Relaxed crystal structures

Cs2CaH4 (I4/mmm), relaxed in r2SCAN+rVV10:
{"group": "I4/mmm", "cell": {"a": 4.552, "c": 15.351}, "sites": [["Cs", "4e", 0, 0, 0.3512], ["Ca", "2a", 0, 0, 0], ["H", "4e", 0, 0, 0.1491], ["H", "4c", 0, 0.5, 0]]}

Cs2CaF4 (I4/mmm), relaxed in r2SCAN+rVV10:
{"group": "I4/mmm", "cell": {"a": 4.457, "c": 14.742}, "sites": [["Cs", "4e", 0, 0, 0.3505], ["Ca", "2a", 0, 0, 0], ["F", "4e", 0, 0, 0.1522], ["F", "4c", 0, 0.5, 0]]}

Cs2CaH2F2 (I4/mmm), relaxed in r2SCAN+rVV10:
{"group": "I4/mmm", "cell": {"a": 4.508, "c": 15.186}, "sites": [["Cs", "4e", 0, 0, 0.3546], ["Ca", "2a", 0, 0, 0], ["H", "4e", 0, 0, 0.1509], ["F", "4c", 0, 0.5, 0]]}

Rb2CaH2F2 (I4/mmm), relaxed in r2SCAN+rVV10:
{"group": "I4/mmm", "cell": {"a": 4.439, "c": 14.411}, "sites": [["Rb", "4e", 0, 0, 0.3567], ["Ca", "2a", 0, 0, 0], ["H", "4e", 0, 0, 0.1587], ["F", "4c", 0, 0.5, 0]]}

Cs2CaH2Cl2 (I4/mmm), relaxed in r2SCAN+rVV10:
{"group": "I4/mmm", "cell": {"a": 4.782, "c": 17.051}, "sites": [["Cs", "4e", 0, 0, 0.3636], ["Ca", "2a", 0, 0, 0], ["Cl", "4e", 0, 0, 0.1599], ["H", "4c", 0, 0.5, 0]]}

Cs2CaI4 (I4/mmm), relaxed in r2SCAN:
{"group": "I4/mmm", "cell": {"a": 6.129, "c": 19.302}, "sites": [["Cs", "4e", 0, 0, 0.3602], ["Ca", "2a", 0, 0, 0], ["I", "4e", 0, 0, 0.1619], ["I", "4c", 0, 0.5, 0]]}

Cs2CaAt2I2 (I4/mmm), relaxed in r2SCAN+rVV10:
{"group": "I4/mmm", "cell": {"a": 6.056, "c": 19.459}, "sites": [["Cs", "4e", 0, 0, 0.3628], ["Ca", "2a", 0, 0, 0], ["At", "4e", 0, 0, 0.1649], ["I", "4c", 0, 0.5, 0]]}

Fr2CaAt4 (I4/mmm), relaxed in r2SCAN+rVV10:
{"group": "I4/mmm", "cell": {"a": 6.226, "c": 19.771}, "sites": [["Fr", "4e", 0, 0, 0.3604], ["Ca", "2a", 0, 0, 0], ["At", "4e", 0, 0, 0.1624], ["At", "4c", 0, 0.5, 0]]}
